Relaxed structures: Im-3m Li(110) on P6/mmm La10Si8O3(10-10)

12 cells of Li(110) on 2 of La10Si8O3(10-10), with [1-15] along [0001]; the film is strained by +4.0% and −4.2% in the plane and −0.5% along its normal. The learned potential PET-MAD placed the film on the substrate, for up to three pairs of terminations. DFT then relaxed up to 6 Å on each side of the interface, with the rest of the substrate held and the rest of the film rigid, and the same atoms of each slab alone.

The interface (La40Li60O12Si32), relaxed in r2SCAN+rVV10:
144
Lattice="-9.3251 0 0 -4.6626 -10.943 0 0 0 43.2" pbc="T T F"
La -6.994 -5.47 7.207
La -2.331 -5.47 7.207
Si -11.659 -8.663 7.326
Si -6.997 -8.663 7.326
Si -6.995 -2.291 7.32
Si -2.332 -2.291 7.32
La -4.663 0 7.433
La -0.001 0 7.433
O -9.331 -5.475 7.784
O -4.669 -5.475 7.784
La -9.323 -7.464 9.255
La -4.661 -7.464 9.255
La -9.326 -3.477 9.261
La -4.663 -3.477 9.261
Si -11.656 -9.761 9.382
Si -6.993 -9.761 9.382
Si -6.995 -1.194 9.375
Si -2.333 -1.194 9.375
Si -6.999 -5.472 10.458
Si -2.336 -5.472 10.458
La -4.664 -0.001 11.311
La -0.001 -0.001 11.311
La -11.656 -8.207 12.067
O -9.325 -8.207 12.067
La -6.994 -8.207 12.067
O -4.663 -8.207 12.067
O -9.325 -2.736 12.067
La -6.994 -2.736 12.067
O -4.663 -2.736 12.067
La -2.331 -2.736 12.067
La -9.325 -5.471 12.824
La -4.663 -5.471 12.824
Si -6.994 0 13.647
Si -2.331 0 13.647
Si -11.656 -6.662 14.744
Si -6.994 -6.662 14.744
Si -6.994 -4.281 14.744
Si -2.331 -4.281 14.744
La -9.325 -8.92 14.815
La -4.663 -8.92 14.815
La -9.325 -2.023 14.815
La -4.663 -2.023 14.815
Si -11.656 -7.852 16.806
Si -6.994 -7.852 16.806
La -9.325 -5.471 16.806
La -4.663 -5.471 16.806
Si -6.994 -3.091 16.806
Si -2.331 -3.091 16.806
La -6.994 0 16.806
O -4.663 0 16.806
La -2.331 0 16.806
O 0 0 16.806
La -9.325 -8.92 18.797
La -4.663 -8.92 18.797
La -9.325 -2.023 18.797
La -4.663 -2.023 18.797
Si -11.656 -6.662 18.868
Si -6.994 -6.662 18.868
Si -6.994 -4.281 18.868
Si -2.331 -4.281 18.868
Si -6.992 -10.942 19.988
Si -6.996 -0.009 19.985
La -9.325 -5.475 20.768
La -4.661 -5.476 20.765
La -11.655 -8.229 21.531
La -6.99 -8.213 21.527
La -6.998 -2.726 21.534
La -2.329 -2.726 21.52
O -4.66 -8.111 21.627
O -9.325 -8.006 21.614
O -9.324 -2.898 21.616
O -4.665 -2.841 21.579
La -4.66 -0.046 22.34
La -4.665 -10.939 22.351
Si -6.959 -5.477 23.232
Si -2.36 -5.48 23.246
La -9.341 -3.482 24.148
La -4.656 -3.451 24.135
La -4.657 -7.557 24.244
La -9.31 -7.436 24.15
Si -11.665 -9.744 24.28
Si -7.013 -9.74 24.272
Si -2.36 -1.224 24.287
Si -6.967 -1.24 24.375
Li -9.365 -10.59 25.401
Li -0.071 -0.018 25.498
Li -6.649 -5.359 25.986
Li -2.672 -5.446 26.01
Li -7.291 -8.293 26.61
Li -11.732 -10.926 26.687
Li -11.269 -8.281 26.666
Li -1.919 -2.649 26.676
Li -2.456 -0.047 26.67
Li -7.746 -2.666 26.78
Li -4.937 -1.944 26.904
Li -9.34 -5.548 27.064
Li -4.915 -7.165 28.17
Li -4.254 -4.275 28.466
Li -9.641 -10.557 28.798
Li -9.171 -0.762 28.75
Li -8.956 -7.8 28.906
Li -7.208 -5.285 28.892
Li -11.398 -6.191 28.969
Li -9.816 -3.581 29.023
Li -6.444 -9.599 29.148
Li -12.323 -9.188 29.142
Li -6.518 -2.255 29.244
Li -2.947 -1.643 29.19
Li -8.209 -10.24 31.399
Li -4.712 -9.328 31.399
Li -10.54 -8.416 31.399
Li -7.043 -7.504 31.399
Li -3.546 -6.592 31.399
Li -9.374 -5.68 31.399
Li -5.878 -4.768 31.399
Li -2.381 -3.856 31.399
Li -8.209 -2.945 31.399
Li -4.712 -2.033 31.399
Li -1.215 -1.121 31.399
Li -7.043 -0.209 31.399
Li -9.955 -10.703 33.788
Li -6.458 -9.791 33.788
Li -12.286 -8.879 33.788
Li -8.789 -7.968 33.788
Li -5.292 -7.056 33.788
Li -11.12 -6.144 33.788
Li -7.623 -5.232 33.788
Li -4.126 -4.32 33.788
Li -9.955 -3.408 33.788
Li -6.458 -2.496 33.788
Li -2.961 -1.584 33.788
Li -8.789 -0.672 33.788
Li -8.21 -10.236 36.118
Li -4.713 -9.324 36.118
Li -10.542 -8.412 36.118
Li -7.045 -7.501 36.118
Li -3.548 -6.589 36.118
Li -9.376 -5.677 36.118
Li -5.879 -4.765 36.118
Li -2.382 -3.853 36.118
Li -8.21 -2.941 36.118
Li -4.713 -2.029 36.118
Li -1.216 -1.117 36.118
Li -7.045 -0.205 36.118

The strained slab of Im-3m Li(110) alone (Li60), relaxed in r2SCAN+rVV10:
60
Lattice="-9.3251 0 0 -4.6626 -10.943 0 0 0 23.04" pbc="T T F"
Li -8.215 -10.254 6.806
Li -4.718 -9.342 6.806
Li -10.546 -8.43 6.806
Li -7.049 -7.518 6.806
Li -3.552 -6.606 6.806
Li -9.38 -5.694 6.806
Li -5.883 -4.782 6.806
Li -2.386 -3.87 6.806
Li -8.215 -2.959 6.806
Li -4.718 -2.047 6.806
Li -1.221 -1.135 6.806
Li -7.049 -0.223 6.806
Li -9.959 -10.719 9.133
Li -6.462 -9.807 9.133
Li -12.29 -8.896 9.133
Li -8.794 -7.984 9.133
Li -5.297 -7.072 9.133
Li -11.125 -6.16 9.133
Li -7.628 -5.248 9.133
Li -4.131 -4.336 9.133
Li -9.959 -3.424 9.133
Li -6.462 -2.512 9.133
Li -2.965 -1.6 9.133
Li -8.794 -0.688 9.133
Li -8.213 -10.258 11.516
Li -4.716 -9.347 11.516
Li -10.544 -8.435 11.516
Li -7.047 -7.523 11.516
Li -3.55 -6.611 11.516
Li -9.378 -5.699 11.516
Li -5.881 -4.787 11.516
Li -2.384 -3.875 11.516
Li -8.213 -2.963 11.516
Li -4.716 -2.051 11.516
Li -1.219 -1.139 11.516
Li -7.047 -0.228 11.516
Li -9.958 -10.722 13.905
Li -6.462 -9.81 13.905
Li -12.29 -8.898 13.905
Li -8.793 -7.986 13.905
Li -5.296 -7.074 13.905
Li -11.124 -6.162 13.905
Li -7.627 -5.25 13.905
Li -4.13 -4.338 13.905
Li -9.958 -3.427 13.905
Li -6.461 -2.515 13.905
Li -2.965 -1.603 13.905
Li -8.793 -0.691 13.905
Li -8.214 -10.255 16.234
Li -4.717 -9.343 16.234
Li -10.545 -8.431 16.234
Li -7.048 -7.519 16.234
Li -3.552 -6.607 16.234
Li -9.38 -5.695 16.234
Li -5.883 -4.784 16.234
Li -2.386 -3.872 16.234
Li -8.214 -2.96 16.234
Li -4.717 -2.048 16.234
Li -1.22 -1.136 16.234
Li -7.048 -0.224 16.234

The interface (La40Li60O12Si32), relaxed in r2SCAN+rVV10:
144
Lattice="-9.3251 0 0 -4.6626 -10.943 0 0 0 43.2" pbc="T T F"
Si -11.664 -9.769 7.282
Si -7.001 -9.769 7.282
La -9.328 -7.54 7.333
La -4.665 -7.54 7.333
La -9.319 -3.412 7.32
La -4.656 -3.412 7.32
Si -6.998 -1.203 7.264
Si -2.336 -1.203 7.264
Si -7.005 -5.483 8.174
Si -2.343 -5.483 8.174
La -4.666 -0.01 8.956
La -0.004 -0.01 8.956
O -9.329 -7.974 9.675
O -4.667 -7.974 9.675
O -9.325 -2.968 9.661
O -4.663 -2.968 9.661
La -11.663 -8.268 9.956
La -7.001 -8.268 9.956
La -6.996 -2.682 9.952
La -2.333 -2.682 9.952
La -9.327 -5.472 10.633
La -4.664 -5.472 10.633
Si -7.002 -0.004 11.507
Si -2.339 -0.004 11.507
Si -11.656 -6.662 12.6
Si -6.994 -6.662 12.6
Si -6.994 -4.281 12.6
Si -2.331 -4.281 12.6
La -9.325 -8.92 12.671
La -4.663 -8.92 12.671
La -9.325 -2.023 12.671
La -4.663 -2.023 12.671
Si -11.656 -7.852 14.662
Si -6.994 -7.852 14.662
La -9.325 -5.471 14.662
La -4.663 -5.471 14.662
Si -6.994 -3.091 14.662
Si -2.331 -3.091 14.662
La -6.994 0 14.662
O -4.663 0 14.662
La -2.331 0 14.662
O 0 0 14.662
La -9.325 -8.92 16.652
La -4.663 -8.92 16.652
Si -11.656 -6.662 16.723
Si -6.994 -6.662 16.723
Si -6.994 -4.281 16.723
Si -2.331 -4.281 16.723
La -9.325 -2.023 16.652
La -4.663 -2.023 16.652
Si -6.994 0 17.82
Si -2.331 0 17.82
La -9.325 -5.471 18.643
La -4.663 -5.471 18.643
La -11.656 -8.207 19.4
O -9.325 -8.207 19.4
La -6.994 -8.207 19.4
O -4.663 -8.207 19.4
O -9.325 -2.736 19.4
La -6.994 -2.736 19.4
O -4.663 -2.736 19.4
La -2.331 -2.736 19.4
La -9.325 -10.941 20.157
La -0.001 -0.003 20.158
Si -11.652 -5.472 20.962
Si -7 -5.471 20.962
Si -11.658 -9.742 22.105
Si -6.998 -9.743 22.101
Si -6.995 -1.203 22.105
Si -2.327 -1.201 22.101
La -9.329 -7.426 22.201
La -4.665 -7.427 22.156
La -9.324 -3.518 22.2
La -4.659 -3.517 22.158
O -9.326 -5.472 23.646
O -4.662 -5.473 23.592
La -4.662 -10.934 23.899
La -4.666 -0.009 23.896
Si -11.638 -8.692 24.276
Si -6.986 -8.693 24.27
La -6.977 -5.472 24.313
La -2.35 -5.474 24.318
Si -7.014 -2.252 24.277
Si -2.342 -2.252 24.27
Li -4.644 -8.221 25.528
Li -4.684 -2.715 25.537
Li -9.307 -8.371 25.731
Li -9.346 -2.581 25.724
Li -6.994 -0.005 26.22
Li -2.337 -0.003 26.177
Li -11.711 -7.95 26.844
Li -6.885 -7.955 26.817
Li -9.318 -5.479 26.803
Li -6.95 -3.007 26.845
Li -2.437 -2.99 26.818
Li -4.675 -5.472 27.001
Li -4.768 -10.381 28.15
Li -4.575 -0.563 28.155
Li -2.468 -5.225 28.747
Li -6.877 -5.722 28.756
Li -9.096 -3.774 28.948
Li -4.394 -7.622 28.962
Li -9.586 -7.17 28.954
Li -4.946 -3.323 28.962
Li -11.12 -9.57 29.102
Li -7.538 -9.295 29.086
Li -1.817 -1.641 29.091
Li -7.555 -1.381 29.098
Li -7.007 -10.942 31.369
Li -12.836 -10.03 31.369
Li -9.339 -9.118 31.369
Li -5.842 -8.206 31.369
Li -11.67 -7.294 31.369
Li -8.173 -6.382 31.369
Li -4.676 -5.47 31.369
Li -10.504 -4.558 31.369
Li -7.007 -3.646 31.369
Li -3.51 -2.735 31.369
Li -9.339 -1.823 31.369
Li -5.842 -0.911 31.369
Li -5.256 -10.493 33.759
Li -11.085 -9.581 33.759
Li -7.588 -8.669 33.759
Li -4.091 -7.757 33.759
Li -9.919 -6.846 33.759
Li -6.422 -5.934 33.759
Li -2.925 -5.022 33.759
Li -8.753 -4.11 33.759
Li -5.256 -3.198 33.759
Li -1.759 -2.286 33.759
Li -7.588 -1.374 33.759
Li -4.091 -0.462 33.759
Li -7.009 -10.938 36.088
Li -12.837 -10.026 36.088
Li -9.34 -9.114 36.088
Li -5.843 -8.202 36.088
Li -11.671 -7.29 36.088
Li -8.175 -6.379 36.088
Li -4.678 -5.467 36.088
Li -10.506 -4.555 36.088
Li -7.009 -3.643 36.088
Li -3.512 -2.731 36.088
Li -9.34 -1.819 36.088
Li -5.843 -0.907 36.088
